Relaxed surfaces of CsMgAs (P4/nmm)

Miller indices refer to the conventional cell with roughly a = 4.6 Å, c = 8.2 Å. A slab's termination, or an adsorbate's site, needn't be the most stable one. Unless it was free, the lattice is the bulk crystal's, which may come from another functional.

A (001) slab (4 As, 4 Cs and 4 Mg atoms), relaxed in r2SCAN+rVV10:
12
Lattice="4.5474 0 0 0 4.5474 0 0 0 30.6457" pbc="T T F"
Cs 3.411 3.411 7.874
As 1.137 1.137 9.549
Mg 3.411 1.137 11.011
Mg 1.137 3.411 11.011
As 3.411 3.411 12.477
Cs 1.137 1.137 14.12
Cs 3.411 3.411 16.525
As 1.137 1.137 18.169
Mg 3.411 1.137 19.635
Mg 1.137 3.411 19.635
As 3.411 3.411 21.097
Cs 1.137 1.137 22.772

A (001) slab (6 As, 6 Cs and 6 Mg atoms), relaxed in r2SCAN+rVV10 with the first 6 atoms held:
18
Lattice="4.5474 0 0 0 4.5474 0 0 0 38.92" pbc="T T F"
Cs 3.411 3.411 16.464
As 1.137 1.137 18.025
Mg 3.411 1.137 19.46
Mg 1.137 3.411 19.46
As 3.411 3.411 20.895
Cs 1.137 1.137 22.456
Cs 3.411 3.411 7.772
As 1.137 1.137 9.451
Mg 3.411 1.137 10.915
Mg 1.137 3.411 10.915
As 3.411 3.411 12.383
Cs 1.137 1.137 14.026
Cs 3.411 3.411 24.894
As 1.137 1.137 26.537
Mg 3.411 1.137 28.005
Mg 1.137 3.411 28.005
As 3.411 3.411 29.469
Cs 1.137 1.137 31.148
